Relaxed structures from a DFT study of O on As's site at the Ga core of the 30° Shockley partial in GaAs (F-43m)

They can include metastable forms and reference structures, such as a clean host or a free molecule. Learned potentials proposed many of the starting structures, and made any amorphous part.

The defect in the dipole's cell (As287Ga288O, charge +1), relaxed in r2SCAN:
576
Lattice="21.4436 -19.6645 0.9696 20.3312 19.6645 -0.8532 0 0 16.0337" pbc="T T T"
As 12.493 9.419 -0.35
Ga 28.726 10.222 -0.292
As 17.196 6.135 -0.182
As 24.15 6.127 -0.159
Ga 19.516 6.944 -0.153
Ga 26.456 6.935 -0.209
As 19.49 9.396 -0.163
As 26.43 9.385 -0.213
Ga 14.83 10.22 -0.227
Ga 21.806 10.208 -0.16
As 14.855 12.68 -0.196
Ga 24.118 13.475 -0.152
Ga 17.261 3.685 -0.118
As 21.807 12.662 -0.123
Ga 17.188 13.489 -0.128
As 24.139 15.93 -0.076
As 17.25 15.944 -0.039
Ga 19.582 16.777 -0.017
As 12.973 -0.456 0.144
Ga 15.218 0.416 0.056
Ga 22.037 0.404 0.052
Ga 12.991 -2.917 0.289
Ga 26.892 -2.871 0.252
As 29.296 -6.918 0.414
Ga 10.734 -6.306 0.468
Ga 31.596 -5.992 0.549
As 10.761 -3.897 0.476
As 31.606 -3.461 0.491
As 8.396 -7.009 0.593
Ga 6.102 -2.902 0.719
Ga 34.012 -2.804 0.875
As 6.139 -0.427 0.86
Ga 3.9 0.442 0.967
As 41.209 -0.423 1.101
Ga 38.917 0.41 1.163
As 4.219 2.885 1.205
As 34.031 -0.374 1.288
Ga 6.581 3.688 1.269
As 6.637 6.147 1.373
Ga 34.419 3.673 1.495
As 34.496 6.134 1.528
As 32.113 2.82 1.642
Ga 8.981 6.933 1.562
Ga 11.325 10.266 1.625
As 11.428 2.811 1.686
As 13.688 6.136 1.725
Ga 29.914 6.993 1.664
As 29.894 9.43 1.687
As 9.584 -0.622 1.765
Ga 13.742 3.679 1.8
As 27.63 6.12 1.783
Ga 16.017 6.949 1.808
Ga 22.99 6.939 1.849
As 16.001 9.405 1.789
As 22.963 9.39 1.84
Ga 18.326 10.215 1.84
Ga 25.273 10.199 1.801
As 25.266 12.65 1.833
As 18.434 2.858 1.91
As 25.374 2.861 1.901
Ga 20.744 3.674 1.918
Ga 27.669 3.662 1.857
As 20.679 6.125 1.86
As 18.341 12.671 1.878
Ga 20.661 13.488 1.893
Ga 25.534 0.422 2.032
As 20.71 15.943 1.978
Ga 23.026 16.774 1.958
As 16.284 -0.414 2.116
As 23.24 -0.422 2.052
Ga 11.767 0.397 2.077
Ga 18.582 0.41 2.072
As 18.727 -16.79 2.207
Ga 21.041 -15.955 2.175
As 21.048 -3.687 2.194
Ga 16.413 -2.867 2.219
Ga 23.361 -2.874 2.201
As 21.109 -13.498 2.252
Ga 16.474 -12.699 2.308
Ga 23.431 -12.675 2.264
As 16.492 -10.241 2.333
As 23.462 -10.214 2.293
Ga 18.804 -9.417 2.291
Ga 25.79 -9.391 2.339
As 18.789 -6.961 2.276
As 25.799 -6.921 2.317
Ga 21.102 -6.143 2.262
As 14.12 -3.705 2.308
As 28.104 -3.596 2.312
Ga 14.159 -6.159 2.352
Ga 28.135 -6.086 2.393
Ga 9.559 -3.011 2.408
Ga 30.383 -2.579 2.449
As 30.45 -10.252 2.492
Ga 11.88 -9.444 2.463
As 11.865 -7.001 2.494
O 30.209 -0.641 2.5
Ga 31.941 0.434 2.535
As 32.79 -6.915 2.551
Ga 7.237 -6.203 2.612
As 7.253 -3.758 2.669
Ga 7.493 0.414 2.747
Ga 35.137 -6.146 2.768
As 35.188 -3.691 2.859
Ga 37.541 -2.887 2.941
As 2.827 -0.425 2.975
Ga 0.542 0.42 3.034
As 37.735 -0.428 3.136
Ga 35.443 0.38 3.22
As 7.796 2.828 3.262
As 35.6 2.856 3.449
Ga 33.378 6.973 3.549
Ga 10.169 3.588 3.611
Ga 31.081 3.808 3.628
As 10.163 6.075 3.599
As 31.054 6.226 3.658
Ga 12.491 6.937 3.704
As 12.492 9.415 3.656
Ga 28.739 10.219 3.712
As 28.89 2.718 3.764
As 14.927 2.857 3.848
As 17.189 6.127 3.828
As 24.161 6.124 3.847
Ga 26.47 6.937 3.791
As 19.49 9.395 3.845
As 26.437 9.389 3.791
Ga 14.827 10.222 3.782
Ga 21.807 10.211 3.848
As 14.847 12.685 3.815
Ga 29.098 0.181 3.912
As 21.917 2.852 3.93
Ga 17.253 3.674 3.895
Ga 24.214 3.674 3.905
Ga 19.51 6.941 3.857
As 21.818 12.667 3.884
Ga 17.18 13.492 3.884
Ga 24.132 13.485 3.855
As 24.182 15.945 3.929
As 26.728 -0.449 4.012
Ga 22.072 0.403 4.044
As 17.233 15.948 3.976
Ga 19.561 16.777 3.995
As 19.777 -0.419 4.065
Ga 15.06 0.412 4.089
As 22.181 -16.783 4.173
Ga 17.568 -15.964 4.222
Ga 24.511 -15.951 4.185
As 17.581 -3.692 4.22
As 24.526 -3.701 4.231
Ga 19.883 -2.87 4.189
As 12.736 -0.435 4.2
As 17.633 -13.508 4.295
As 24.584 -13.495 4.271
Ga 19.946 -12.685 4.262
Ga 26.916 -12.682 4.335
As 19.964 -10.229 4.292
Ga 15.348 -9.42 4.347
Ga 22.282 -9.413 4.292
As 15.329 -6.97 4.339
As 22.269 -6.959 4.275
Ga 24.589 -6.152 4.303
Ga 17.633 -6.145 4.281
Ga 12.943 -2.885 4.301
Ga 26.836 -2.889 4.271
As 13.049 -10.255 4.431
As 26.953 -10.217 4.357
As 29.306 -6.922 4.424
As 31.669 -3.56 4.442
Ga 29.286 -9.401 4.467
Ga 10.674 -6.144 4.485
Ga 31.632 -6.054 4.517
As 10.64 -3.664 4.5
As 8.387 -6.997 4.6
Ga 6.17 -2.903 4.721
As 6.413 -0.438 4.818
Ga 34.045 -2.843 4.876
Ga 4.086 0.417 4.938
Ga 32.222 0.627 5
As 41.133 -0.422 5.121
Ga 38.84 0.417 5.189
As 4.247 2.874 5.203
As 34.371 -0.423 5.278
Ga 6.595 3.678 5.263
As 6.646 6.141 5.369
Ga 34.511 3.749 5.478
As 34.532 6.188 5.538
As 32.218 2.984 5.611
Ga 8.986 6.933 5.562
Ga 11.327 10.262 5.634
As 11.385 2.787 5.717
As 13.675 6.119 5.739
Ga 29.908 6.983 5.686
As 29.893 9.423 5.7
Ga 27.703 3.601 5.767
Ga 13.722 3.654 5.818
As 27.638 6.077 5.76
Ga 16.008 6.938 5.816
As 15.996 9.397 5.795
As 22.961 9.386 5.846
Ga 18.323 10.21 5.846
Ga 25.272 10.192 5.805
As 25.26 12.642 5.845
As 25.389 2.841 5.896
As 18.439 2.857 5.915
Ga 20.748 3.672 5.922
As 20.682 6.124 5.865
Ga 22.993 6.935 5.85
As 18.342 12.667 5.881
Ga 20.662 13.488 5.896
Ga 23.032 16.781 5.95
As 30.236 -0.41 6.028
Ga 18.6 0.408 6.042
Ga 25.543 0.395 6.013
As 20.716 15.944 5.974
As 16.308 -0.42 6.063
As 23.238 -0.425 6.057
As 18.704 -16.787 6.214
Ga 21.025 -15.957 6.184
As 21.043 -3.687 6.209
Ga 16.414 -2.873 6.212
Ga 23.352 -2.875 6.213
As 21.097 -13.502 6.259
Ga 16.503 -12.669 6.316
Ga 23.418 -12.679 6.273
As 16.504 -10.22 6.345
As 23.449 -10.224 6.301
Ga 18.813 -9.406 6.302
As 18.791 -6.953 6.289
As 25.775 -6.954 6.324
Ga 14.163 -6.165 6.344
Ga 21.103 -6.141 6.273
As 14.122 -3.712 6.285
As 28.08 -3.671 6.306
Ga 11.628 0.385 6.274
Ga 11.878 -9.453 6.434
Ga 25.775 -9.412 6.35
As 11.867 -7.01 6.433
Ga 28.102 -6.13 6.401
Ga 30.421 -2.834 6.389
As 30.451 -10.254 6.497
As 32.79 -6.923 6.563
Ga 7.23 -6.215 6.63
Ga 9.525 -3.009 6.625
As 7.227 -3.775 6.714
Ga 35.133 -6.147 6.787
As 35.182 -3.687 6.893
As 2.861 -0.416 6.912
Ga 7.349 0.435 6.948
Ga 37.532 -2.878 6.965
Ga 0.569 0.421 6.987
As 37.703 -0.418 7.202
As 9.517 -0.615 7.256
Ga 35.416 0.452 7.336
As 7.756 2.855 7.291
As 35.599 2.905 7.477
Ga 10.147 3.606 7.634
As 10.153 6.086 7.61
Ga 33.375 6.994 7.561
Ga 31.084 3.73 7.657
As 31.073 6.179 7.663
Ga 12.486 6.939 7.714
As 12.491 9.414 7.667
Ga 28.727 10.215 7.715
As 28.818 2.872 7.819
As 17.195 6.135 7.835
As 24.158 6.115 7.849
Ga 26.471 6.907 7.775
As 26.435 9.365 7.787
Ga 14.829 10.217 7.79
As 14.855 12.677 7.821
Ga 28.971 0.435 7.945
As 21.921 2.849 7.934
As 14.947 2.857 7.856
Ga 17.26 3.684 7.898
Ga 24.225 3.664 7.9
Ga 19.514 6.944 7.862
As 19.488 9.397 7.853
Ga 21.804 10.209 7.854
As 21.805 12.663 7.893
Ga 17.188 13.488 7.89
Ga 24.115 13.478 7.861
As 24.137 15.932 7.94
As 26.691 -0.424 8.038
Ga 22.051 0.399 8.046
As 17.253 15.943 7.978
Ga 19.583 16.778 8
As 19.744 -0.415 8.076
Ga 15.219 0.417 8.073
As 22.186 -16.784 8.17
Ga 17.579 -15.956 8.243
Ga 24.517 -15.957 8.182
As 17.565 -3.684 8.23
As 24.541 -3.69 8.234
Ga 19.869 -2.867 8.198
As 12.973 -0.456 8.161
As 17.638 -13.5 8.308
As 24.584 -13.502 8.27
Ga 19.95 -12.682 8.274
Ga 26.919 -12.698 8.338
As 19.969 -10.227 8.302
Ga 22.285 -9.412 8.303
As 22.272 -6.957 8.284
Ga 17.623 -6.139 8.291
Ga 24.591 -6.146 8.31
Ga 12.991 -2.918 8.305
Ga 26.86 -2.872 8.264
As 13.031 -10.222 8.441
As 26.95 -10.234 8.364
Ga 15.341 -9.411 8.358
As 15.316 -6.959 8.351
As 29.295 -6.942 8.432
Ga 29.282 -9.416 8.477
Ga 10.734 -6.309 8.483
Ga 31.625 -6.084 8.54
As 10.761 -3.899 8.492
As 31.653 -3.606 8.465
As 8.396 -7.015 8.605
Ga 6.101 -2.902 8.736
Ga 34.011 -2.812 8.893
As 6.136 -0.427 8.876
Ga 3.895 0.441 8.983
As 41.22 -0.424 9.116
Ga 38.933 0.414 9.177
As 4.215 2.884 9.222
As 34.17 -0.368 9.295
Ga 6.578 3.686 9.287
As 6.634 6.144 9.391
Ga 34.493 3.754 9.516
As 34.53 6.193 9.547
Ga 8.979 6.929 9.58
As 11.427 2.812 9.703
As 32.192 3.001 9.671
As 13.685 6.141 9.747
Ga 29.911 7.001 9.672
As 29.895 9.437 9.7
Ga 11.327 10.253 9.651
As 9.583 -0.622 9.782
Ga 13.741 3.682 9.819
Ga 27.672 3.686 9.833
As 27.625 6.137 9.787
Ga 16.016 6.949 9.825
As 15.999 9.405 9.808
As 22.964 9.387 9.85
Ga 25.275 10.196 9.799
As 25.267 12.648 9.841
As 18.437 2.858 9.924
As 25.382 2.856 9.914
Ga 20.747 3.671 9.926
As 20.682 6.123 9.871
Ga 22.994 6.935 9.854
Ga 18.325 10.215 9.857
As 18.338 12.671 9.897
Ga 20.659 13.488 9.91
As 30.055 -0.417 9.981
Ga 25.51 0.407 10.02
As 20.709 15.943 9.997
Ga 23.026 16.773 9.976
As 16.291 -0.412 10.131
As 23.22 -0.423 10.065
Ga 11.767 0.397 10.094
Ga 18.592 0.41 10.083
As 18.727 -16.788 10.223
Ga 21.04 -15.958 10.192
As 21.046 -3.686 10.211
Ga 16.415 -2.866 10.236
Ga 23.356 -2.874 10.214
As 21.105 -13.503 10.268
Ga 16.503 -12.667 10.326
Ga 23.425 -12.686 10.28
As 23.449 -10.229 10.31
Ga 18.814 -9.405 10.308
As 18.792 -6.952 10.293
As 25.767 -6.96 10.331
Ga 21.103 -6.139 10.278
As 14.122 -3.703 10.325
As 28.052 -3.684 10.314
As 16.505 -10.218 10.35
Ga 25.773 -9.418 10.356
Ga 14.162 -6.157 10.368
Ga 28.092 -6.143 10.407
Ga 9.559 -3.012 10.423
Ga 30.37 -2.831 10.375
Ga 32.18 0.663 10.364
As 30.448 -10.258 10.511
Ga 11.882 -9.44 10.478
As 11.867 -6.998 10.51
As 32.794 -6.935 10.58
Ga 7.238 -6.205 10.625
As 7.254 -3.76 10.684
Ga 35.137 -6.152 10.785
Ga 7.491 0.414 10.764
As 35.193 -3.695 10.874
Ga 37.549 -2.891 10.962
As 2.826 -0.425 10.995
Ga 0.54 0.42 11.057
As 37.79 -0.438 11.165
Ga 35.514 0.369 11.26
As 7.795 2.828 11.279
As 35.617 2.857 11.47
Ga 10.169 3.589 11.629
As 10.162 6.077 11.618
Ga 33.387 6.995 11.571
Ga 31.087 3.864 11.68
As 31.055 6.273 11.68
Ga 12.488 6.943 11.729
As 12.487 9.424 11.69
Ga 28.742 10.225 11.726
As 28.842 2.881 11.828
As 17.192 6.127 11.844
Ga 26.455 6.969 11.785
As 26.433 9.412 11.799
Ga 14.825 10.223 11.802
As 14.844 12.685 11.836
As 14.929 2.858 11.864
As 21.915 2.856 11.944
Ga 17.256 3.673 11.91
Ga 24.209 3.679 11.904
As 24.158 6.13 11.859
Ga 19.514 6.939 11.871
As 19.492 9.394 11.86
Ga 21.81 10.209 11.861
As 21.819 12.665 11.899
Ga 17.178 13.49 11.906
Ga 24.134 13.481 11.868
As 24.183 15.941 11.945
Ga 28.908 0.407 11.971
As 17.231 15.945 12.001
Ga 19.56 16.775 12.016
As 19.777 -0.416 12.086
As 26.635 -0.422 12.068
Ga 15.065 0.413 12.105
Ga 22.069 0.408 12.061
As 22.179 -16.783 12.192
Ga 17.58 -15.962 12.246
Ga 24.509 -15.954 12.204
As 17.584 -3.687 12.238
As 24.533 -3.692 12.243
Ga 19.886 -2.868 12.207
As 12.739 -0.434 12.216
As 17.641 -13.504 12.313
As 24.581 -13.498 12.289
Ga 19.952 -12.683 12.281
As 19.967 -10.226 12.31
Ga 22.283 -9.411 12.31
As 22.268 -6.956 12.292
Ga 17.637 -6.14 12.299
Ga 24.587 -6.148 12.318
Ga 12.945 -2.883 12.317
Ga 26.847 -2.869 12.275
Ga 26.914 -12.686 12.354
As 26.949 -10.223 12.375
Ga 15.356 -9.409 12.367
As 15.333 -6.961 12.358
As 29.299 -6.934 12.437
As 13.055 -10.237 12.451
Ga 29.283 -9.408 12.486
Ga 10.676 -6.141 12.502
Ga 31.626 -6.063 12.543
As 10.641 -3.662 12.516
As 31.656 -3.576 12.455
As 8.389 -6.993 12.616
Ga 6.171 -2.905 12.737
As 6.413 -0.439 12.835
Ga 32.288 0.686 12.839
Ga 34.04 -2.849 12.882
Ga 4.086 0.416 12.957
As 41.138 -0.424 13.153
Ga 38.847 0.414 13.231
As 4.247 2.874 13.221
As 34.375 -0.436 13.287
Ga 6.596 3.679 13.281
As 6.647 6.143 13.388
Ga 34.52 3.757 13.495
As 32.23 2.995 13.629
As 34.539 6.196 13.555
Ga 8.986 6.936 13.583
As 11.386 2.788 13.734
Ga 29.911 7.01 13.712
As 29.895 9.444 13.724
Ga 11.318 10.288 13.668
Ga 13.724 3.654 13.835
Ga 27.634 3.75 13.766
As 13.677 6.119 13.757
As 27.61 6.184 13.787
Ga 16.01 6.938 13.833
As 15.998 9.397 13.813
Ga 25.271 10.196 13.825
As 30.292 -0.361 13.949
As 18.44 2.859 13.933
As 25.368 2.87 13.92
Ga 20.748 3.674 13.939
As 20.683 6.125 13.882
Ga 22.992 6.939 13.866
As 22.962 9.388 13.863
Ga 18.326 10.208 13.863
As 25.261 12.645 13.863
As 18.344 12.665 13.899
Ga 20.665 13.485 13.913
Ga 25.493 0.421 14.048
As 20.718 15.941 13.993
Ga 23.034 16.778 13.968
As 16.309 -0.419 14.081
As 23.211 -0.419 14.101
Ga 18.6 0.41 14.062
As 18.707 -16.789 14.241
Ga 21.027 -15.957 14.208
As 21.051 -3.683 14.229
Ga 16.416 -2.871 14.23
Ga 23.363 -2.871 14.229
As 21.099 -13.501 14.28
Ga 16.509 -12.664 14.332
Ga 23.42 -12.677 14.292
As 23.451 -10.22 14.319
Ga 18.817 -9.402 14.321
As 18.795 -6.949 14.308
As 25.777 -6.945 14.339
Ga 21.107 -6.137 14.292
As 14.124 -3.708 14.303
As 28.078 -3.659 14.311
Ga 11.63 0.386 14.29
As 16.509 -10.215 14.364
Ga 25.777 -9.406 14.366
Ga 14.166 -6.161 14.363
Ga 28.104 -6.125 14.41
Ga 30.399 -2.799 14.386
As 30.45 -10.248 14.518
Ga 11.883 -9.442 14.454
As 11.87 -7.002 14.452
As 32.771 -6.883 14.611
Ga 7.231 -6.215 14.647
Ga 9.526 -3.009 14.642
As 7.228 -3.775 14.731
Ga 35.128 -6.143 14.806
As 35.171 -3.688 14.908
As 2.865 -0.418 14.932
Ga 37.524 -2.876 14.985
Ga 0.574 0.42 15.012
Ga 7.351 0.434 14.964
As 37.67 -0.417 15.233
As 9.518 -0.615 15.272
As 7.758 2.855 15.307
Ga 35.358 0.434 15.365
Ga 28.827 0.647 15.542
As 35.583 2.886 15.497
As 10.155 6.087 15.627
Ga 33.379 6.996 15.579
Ga 10.148 3.606 15.651
Ga 31.116 3.74 15.676
As 31.077 6.186 15.685
Ga 12.487 6.941 15.73
As 28.794 3.013 15.799
As 14.949 2.855 15.872
Ga 24.21 3.68 15.924
As 21.913 2.853 15.959
As 19.736 -0.415 16.102
As 26.727 -0.411 16.076
As 22.191 -16.783 16.191
Ga 24.521 -15.954 16.201
As 17.566 -3.684 16.248
Ga 19.871 -2.866 16.216
Ga 17.569 -15.965 16.267
As 17.633 -13.507 16.326
As 24.588 -13.496 16.288
Ga 19.947 -12.683 16.294
As 19.971 -10.225 16.32
Ga 22.289 -9.405 16.322
As 22.283 -6.947 16.303
Ga 17.623 -6.139 16.309
Ga 24.605 -6.131 16.33
As 24.561 -3.671 16.255
Ga 26.923 -12.69 16.356
As 26.955 -10.221 16.381
Ga 15.342 -9.412 16.377
As 15.317 -6.96 16.37
As 13.033 -10.221 16.46
Ga 29.286 -9.401 16.497
